Relaxed structures: amorphous Ge25As24Se37.7Te13.3

A learned potential made each cell by melting and quenching, and set its density. DFT then relaxed only the atoms.

A cell of the glass (As20Ge20Se31Te11), relaxed in r2SCAN-D3:
82
Lattice="13.5681 0 0 0 13.5681 0 0 0 13.5681" pbc="T T T"
Se 3.931 7.553 0.264
As 7.146 10.441 0.26
Ge 9.568 10.986 0.278
Ge 9.003 1.017 0.844
As 0.787 12.68 0.901
Te 12.555 5.93 1.086
Te 3.154 0.17 1.263
Se 6.453 12.322 1.501
As 1.988 7.893 1.605
Se 2.638 4.138 1.745
Se 8.988 6.526 1.76
Ge 0.247 3.852 1.851
Ge 10.421 4.689 1.992
Se 11.255 0.883 2.147
Se 6.2 2.682 2.058
Se 10.684 10.609 2.339
As 2.807 9.992 2.765
As 0.58 11.055 2.8
Se 5.761 7.724 3.337
Ge 7.401 11.003 3.509
Ge 10.554 12.687 3.596
Ge 4.547 3.527 3.713
Ge 10.807 2.805 3.88
Se 13.253 3.188 4.011
Ge 8.903 7.284 4.124
Se 8.423 13.098 4.456
Se 4.372 1.237 4.608
Se 11.586 6.981 4.663
As 8.074 4.967 4.803
Te 0.935 12.755 4.782
As 2.362 8.846 4.891
Ge 5.76 5.853 5.009
Ge 4.776 8.987 5.113
Se 5.494 11.233 5.108
Te 11.957 9.889 5.373
As 11.967 12.589 5.619
Se 8.406 9.621 6.48
Se 0.991 6.079 6.637
Ge 1.47 10.574 6.575
Ge 12.163 6.03 6.708
Ge 4.025 1.585 6.923
Se 10.927 4.015 6.927
As 8.877 5.437 7.041
Te 7.737 1.897 7.116
Se 3.995 3.962 7.202
Se 0.42 2.271 7.259
Te 5.336 7.473 7.257
Ge 10.527 9.39 7.483
Ge 1.711 4.176 7.834
Se 3.583 11.267 7.768
Se 5.838 0.559 8.11
As 2.003 0.691 8.067
As 6.74 9.549 8.26
As 7.52 4.036 8.567
Te 11.256 7.298 8.803
Te 10.504 11.349 9.294
As 0.527 9.128 9.361
Se 7.865 8.013 9.725
Ge 2.626 10.39 9.731
Se 9.42 3.923 10.065
As 1.609 4.264 10.305
Te 2.673 1.863 10.422
Se 0.116 12.836 10.595
Se 3.764 5.279 10.668
Se 4.38 9.117 10.678
As 12.66 10.678 10.786
Ge 8.806 9.826 10.869
As 2.362 12.302 11.208
As 0.631 7.55 11.318
Ge 3.072 7.362 11.604
Se 7.093 11.32 11.55
Se 6.685 1.926 12.148
Ge 8.234 3.72 12.052
Te 10.332 13.072 12.518
Se 10.147 8.961 12.584
Se 6.783 5.427 12.761
Te 0.367 9.17 13.403
As 2.323 11.139 13.355
Se 0.108 2.342 13.535
As 2.488 2.426 13.504
Se 10.097 3.192 13.476
As 5.437 3.515 13.512

A cell of the glass (As20Ge21Se31Te11), relaxed in r2SCAN-D3:
83
Lattice="13.6161 0 0 0 13.6161 0 0 0 13.6161" pbc="T T T"
Ge 6.575 11.08 0.235
Se 3.53 2.612 0.644
Se 1.33 8.865 0.633
As 0.376 0.6 0.899
Ge 3.053 10.47 0.99
Se 5.201 9.393 1.205
Se 5.436 13.041 1.226
As 8.826 10.782 1.268
Ge 7.276 0.99 1.499
Te 9.34 13.18 2.138
Se 10.905 7.15 2.246
Se 12.379 1.751 2.282
Te 9.594 3.572 2.354
Ge 13.186 4.007 2.363
Ge 2.425 6.018 2.386
Se 6.416 5.893 2.483
Ge 0.803 9.391 2.882
As 12.218 10.464 3.146
Se 2.405 11.149 3.193
Se 6.312 2.166 3.357
Se 1.625 3.881 3.446
As 11.294 5.159 3.55
As 7.527 4.269 3.817
Ge 4.466 6.291 3.929
Se 0.927 7.293 3.967
As 11.017 8.556 4.2
Te 8.583 9.543 4.324
Se 4.741 8.462 4.889
Se 3.591 1.17 5.089
Ge 12.566 11.345 5.425
Se 0.358 13.311 5.577
Se 10.529 12.575 5.844
As 11.98 0.811 6.186
Te 4.697 4.787 6.171
Se 5.739 11.778 6.265
Te 7.511 1.765 6.401
As 2.104 5.282 6.511
Ge 5.131 0.517 6.57
Ge 5.77 7.348 6.842
As 2.063 7.731 6.875
As 13.116 7.694 6.97
Te 8.47 9.29 7.081
Se 10.773 4.25 7.393
As 13.444 10.088 7.366
Ge 7.739 11.822 7.88
Ge 4.313 11.511 8.409
Se 1.894 4.477 8.713
Se 4.556 0.338 8.894
Se 7.864 6.088 8.897
As 11.464 7.749 8.854
Te 3.815 7.836 8.893
As 11.484 10.227 8.88
Te 11.601 0.854 9.029
Ge 9.137 4.081 9.134
Te 7.723 1.903 9.185
As 12.222 3.474 9.156
Se 6.409 10.554 9.713
Se 1.1 12.211 9.825
Ge 2.849 5.865 10.494
As 12.894 7.085 10.74
Ge 13.113 10.641 10.689
Ge 13.586 0.402 10.781
Se 4.966 4.17 10.814
Se 0.955 8.765 10.81
Se 10.723 4.163 10.927
Ge 6.718 5.849 10.936
Se 1.596 2.118 10.977
As 9.533 8.832 11.371
Ge 6.523 12.14 11.546
Se 8.858 12.808 11.509
Se 5.812 7.798 11.907
Ge 4.574 0.147 12.485
Se 11.411 7.859 12.519
Ge 9.878 10.968 12.625
Se 8.27 5.458 12.72
Se 2.858 11.863 12.73
As 12.216 0.171 12.807
Te 7.2 2.19 12.762
As 12.327 11.318 12.974
As 7.929 7.848 13.085
Ge 1.316 2.576 13.29
As 5.271 4.007 13.316
Te 13.548 4.746 13.51

A cell of the glass (As20Ge21Se31Te11), relaxed in r2SCAN-D3:
83
Lattice="13.6161 0 0 0 13.6161 0 0 0 13.6161" pbc="T T T"
As 13.319 12.998 0.035
Se 10.224 11.721 0.265
Se 10.379 2.28 0.468
As 8.863 7.016 0.494
As 7.791 11.238 0.567
As 0.506 3.479 0.717
Ge 1.925 13.511 1.022
As 5.587 6.278 1.237
Ge 9.995 0.147 1.496
Se 5.106 2.39 1.52
Ge 11.056 7.229 1.582
Te 7.384 13.592 1.576
Se 1.643 7.183 1.721
Ge 11.95 3.245 2.021
Se 2.96 11.617 2.073
Te 7.848 5.314 2.159
As 7.719 9.332 2.236
Ge 1.774 4.88 2.307
Ge 4.277 4.487 2.375
Te 1.453 1.56 2.977
Se 11.392 5.347 2.996
As 5.454 9.566 3.232
Ge 4.084 1.575 3.511
Te 11.244 9.053 3.465
As 11.282 13.385 3.577
Ge 3.918 12.692 4.008
As 11.713 2.11 4.242
As 8.983 10.052 4.194
As 9.223 2.379 4.431
Se 0.953 4.75 4.515
Se 5.868 11.508 4.612
As 9.056 13.48 4.694
Te 4.853 3.684 4.855
Se 5.733 7.865 4.918
Ge 2.569 6.53 5.036
Ge 7.954 8.335 5.677
Te 2.056 12.247 5.736
Se 9.021 6.195 5.843
Se 0.919 8.159 5.975
Se 1.685 2.218 6.652
Se 11.337 10.25 6.825
As 8.83 2.213 6.891
Se 12.053 0.31 7.084
As 9.683 13.503 7.157
Ge 2.982 0.354 7.437
Se 3.372 5.824 7.543
As 5.42 0.21 7.58
Se 7.645 9.404 7.791
As 12.882 11.781 7.82
Ge 6.342 2.628 7.935
Ge 1.333 7.094 7.97
Ge 1.943 3.939 8.233
Ge 9.25 5.844 8.17
Te 10.519 3.57 8.294
Se 13.576 5.217 8.518
Ge 9.887 9.478 8.55
Se 7.051 5.627 9.084
Te 3.887 9.478 9.056
Se 10.678 7.364 9.303
Se 1.911 12.959 9.323
Se 1.572 8.673 9.735
As 5.362 0.304 10.038
Se 7.24 1.793 10.056
Ge 12.057 11.907 10.199
Se 2.877 3.113 10.256
Se 9.952 10.837 10.477
Se 11.455 0.517 10.776
Se 6.272 11.827 10.797
Ge 1.736 1.086 10.916
Ge 4.775 8.489 11.305
Ge 7.402 6.136 11.397
Se 3.879 6.258 11.499
Se 7.128 8.523 11.523
Te 0.389 11.192 11.862
As 13.176 1.373 12.154
Se 9.512 5.533 12.26
Te 3.566 0.66 12.725
As 5.557 5.028 12.66
Se 13.097 5.16 12.876
Ge 5.244 11.755 13.036
As 0.815 7.157 13.056
Se 3.867 9.71 13.1
Te 12.437 8.779 13.593

A cell of the glass (As18Ge19Se29Te10), relaxed in r2SCAN-D3:
76
Lattice="13.2277 0 0 0 13.2277 0 0 0 13.2277" pbc="T T T"
Se 11.33 12.032 0.208
As 5.961 7.009 0.298
As 10.806 5.463 0.749
As 2.975 5.658 0.87
Se 4.041 11.277 0.943
Se 1.256 0.853 1.081
Se 7.111 5.041 1.196
As 12.963 8.319 1.318
Ge 9.206 12.285 1.269
Te 8.649 1.643 1.655
As 10.589 7.569 2.081
As 3.702 9.171 2.134
Ge 12.618 12.767 2.092
Se 6.019 8.402 2.238
Ge 2.717 12.53 2.432
Se 12.312 4.322 2.609
Se 2.514 6.098 3.185
Se 9.098 10.947 3.199
Se 0.893 11.381 3.443
Te 11.234 1.18 3.546
As 0.757 7.663 3.525
As 11.897 6.284 3.754
Te 3.973 1.067 3.868
As 6.06 12.683 3.879
Te 6.267 4.836 4.64
Se 7.684 0.993 4.704
Ge 9.622 12.633 4.945
Te 3.491 10.174 5.009
Se 9.77 3.629 5.697
Se 8.865 7.504 5.659
Ge 10.537 5.866 5.875
Se 12.155 9.28 5.854
Ge 12.051 11.759 5.851
Ge 4.132 3.728 5.988
Ge 5.325 11.683 5.99
As 6.777 6.545 6.483
Se 12.952 1.67 6.727
Se 7.184 10.377 6.708
Se 0.822 5.418 6.778
Se 5.738 2.215 7.429
Ge 1.572 3.114 7.449
Ge 10.928 2.553 7.523
Ge 12.039 5.941 7.85
Se 3.987 5.375 7.949
Ge 4.853 13.209 7.975
Ge 12.993 9.469 8.053
Se 9.371 0.904 8.194
Se 7.815 5.255 8.305
Se 12.574 11.834 8.301
Se 2.141 9.219 8.415
As 2.512 13.079 8.76
Ge 5.791 4.273 8.912
Ge 7.244 10.576 9.077
Se 11.233 4.19 9.255
Se 11.973 7.763 9.378
Se 9.476 10.338 9.615
Se 6.365 12.692 9.738
Ge 10.545 12.605 9.853
Ge 1.348 2.949 9.968
As 2.885 10.887 9.955
Te 6.01 8.596 10.285
As 3.025 1.208 10.761
Se 1.947 5.033 10.969
Te 12.45 1.929 11.176
Se 5.545 4.162 11.258
Te 9.278 6.334 11.499
Te 0.788 10.963 11.582
Ge 1.074 0.28 11.894
As 8.728 1.983 12.181
Ge 7.73 4.297 12.245
As 7.733 8.313 12.245
As 12.726 6.557 12.841
Se 7.604 11.923 12.783
As 6.698 0.931 13.033
Te 2.738 8.052 13.057
As 0.95 4.639 13.158

A cell of the glass (As20Ge20Se31Te11), relaxed in r2SCAN-D3:
82
Lattice="13.5681 0 0 0 13.5681 0 0 0 13.5681" pbc="T T T"
Se 10.065 3.339 0.01
As 1.164 13.138 0.282
Te 11.451 8.041 0.576
Te 7.951 10.425 0.691
As 6.14 13.326 0.949
Se 4.69 1.691 1.042
Ge 7.977 2.803 1.022
Se 4.519 5.682 1.041
Se 13.545 4.436 1.134
Se 8.196 0.616 1.926
Ge 11.444 3.67 1.897
Ge 6.685 6.074 1.939
As 10.002 9.588 2.106
Te 11.622 11.742 2.108
Ge 3.621 10.632 2.204
Ge 6.117 9.884 2.558
Te 1.747 8.86 2.829
Se 7.479 4.112 2.991
Se 11.657 1.721 3.192
Ge 0.053 5.822 3.174
Te 10.893 5.553 3.613
Se 6.63 7.812 3.642
Se 3.224 12.488 3.585
As 0.284 10.726 3.893
Se 6.55 11.728 4.174
As 3.997 3.303 4.327
As 1.811 2.141 4.581
Se 12.103 9.269 4.75
Se 5.648 1.685 4.898
Se 0.575 4.14 5.103
Ge 11.74 3.134 5.226
As 8.752 11.157 5.207
Ge 4.516 11.949 5.743
Se 9.246 13.456 5.845
Se 4.507 9.416 6.043
Se 6.28 5.329 6.177
Se 12.965 0.545 6.354
As 3.982 4.687 6.418
Se 1.08 11.096 6.691
Ge 6.63 2.992 6.759
As 1.699 1.185 6.938
Ge 13.142 9.222 6.88
Se 1.191 7.509 7.199
Se 8.173 10.121 7.216
Se 10.038 5.46 7.412
Ge 2.639 9.392 7.401
Ge 9.209 3.03 7.504
Se 4.505 2.98 8.042
As 9.562 0.299 8.186
Se 1.237 3.062 8.369
Se 11.426 9.342 8.471
Ge 12.114 0.448 8.6
Se 5.987 13.335 8.662
Ge 7.986 11.983 8.77
Se 3.904 6.591 9.225
As 12.572 2.835 9.291
Ge 9.564 5.519 9.694
Se 2.764 10.145 9.669
Se 7.569 6.972 9.779
Ge 6.298 9.253 9.88
As 13.298 12.338 10.034
Te 8.692 3.089 10.136
Ge 5.786 5.21 10.14
As 13.274 6.502 10.165
As 12.833 8.951 10.453
Se 3.344 1.072 10.739
Ge 3.122 8.082 10.845
Se 8.015 10.791 10.794
As 5.041 12.925 10.929
Ge 1.148 0.318 11.451
As 11.207 6.008 11.483
Te 13.373 2.535 11.731
As 10.685 8.418 11.677
Te 11.384 12.49 11.806
As 6.91 0.431 12.238
Te 1.233 6.991 12.295
Te 5.11 8.853 12.374
Ge 5.704 6.222 12.55
As 6.092 2.691 12.932
Te 3.108 11.462 13.32
Se 7.89 6.466 13.512
As 13.027 11.307 13.482

A cell of the glass (As18Ge20Se30Te10), relaxed in r2SCAN-D3:
78
Lattice="13.3399 0 0 0 13.3399 0 0 0 13.3399" pbc="T T T"
Te 9.468 6.343 0.001
As 0.982 2.511 0.32
Ge 5.585 3.553 0.291
Ge 0.36 0.186 1.026
Te 8.078 2.825 1.039
Se 12.04 10.044 1.342
As 5.693 12.124 1.299
As 1.578 6.647 1.416
Ge 2.318 12.024 1.416
Ge 10.748 12.011 1.628
Se 4.038 0.393 1.929
Ge 3.402 8.204 2.064
As 12.085 5.068 2.346
Se 2.561 4.77 2.542
As 0.601 3.382 2.623
Se 12.037 0.331 2.721
As 6.766 8.71 2.847
Se 5.152 6.93 3.015
Ge 7.213 12.818 3.114
Se 9.12 11.364 3.247
Te 8.535 6.914 3.484
Te 13.331 7.113 3.525
Ge 11.244 9.044 3.482
Te 7.501 2.008 3.573
Te 2.935 10.266 3.609
Se 10.659 4.089 4.033
Ge 6.306 9.811 5.095
Se 6.1 12.196 5.106
Se 12.032 10.638 5.408
Se 12.286 1.37 6.032
Te 4.04 8.988 5.995
Ge 11.44 4.932 6.108
Ge 8.501 7.267 6.092
Se 10.909 7.193 6.518
As 0.559 9.85 6.532
Ge 10.25 13.282 6.5
Se 0.408 4.717 6.576
Se 8.111 9.529 6.614
Se 1.699 12.07 6.941
As 8.576 1.892 7.178
As 7.033 5.539 7.243
Ge 13.296 0.292 7.825
As 10.08 3.745 7.777
Se 4.71 3.282 8.42
Se 5.118 12.736 8.469
Se 5.576 6.865 8.687
Se 12.816 9.418 8.683
Ge 0.355 3.797 8.798
Te 11.22 12.652 8.96
Se 1.5 1.654 9.124
As 8.523 5.081 9.143
Ge 2.835 12.26 9.283
Se 8.094 1.465 9.482
Ge 5.698 1.438 9.554
Se 11.5 3.269 9.594
Te 9.446 7.562 9.615
Se 3.282 9.431 9.664
Ge 1.125 8.253 9.89
Se 8.482 11.208 9.881
Ge 4.999 4.978 10.079
Ge 1.119 5.695 10.325
As 6.56 11.004 11.352
Se 3.116 5.233 11.525
As 10.054 10.654 11.645
Se 6.699 4.614 11.674
Ge 11.364 7.479 11.844
As 7.814 7.653 11.793
Te 4.773 1.341 12.025
Se 12.837 5.491 12.036
Se 0.637 8.959 12.14
Ge 2.864 9.766 12.05
As 12.503 13.249 12.178
Se 2.85 12.064 12.344
Se 12.229 2.307 12.469
As 6.847 13.137 12.643
As 10.134 12.866 12.761
As 8.113 9.838 12.944
Se 4.492 8.619 13.295
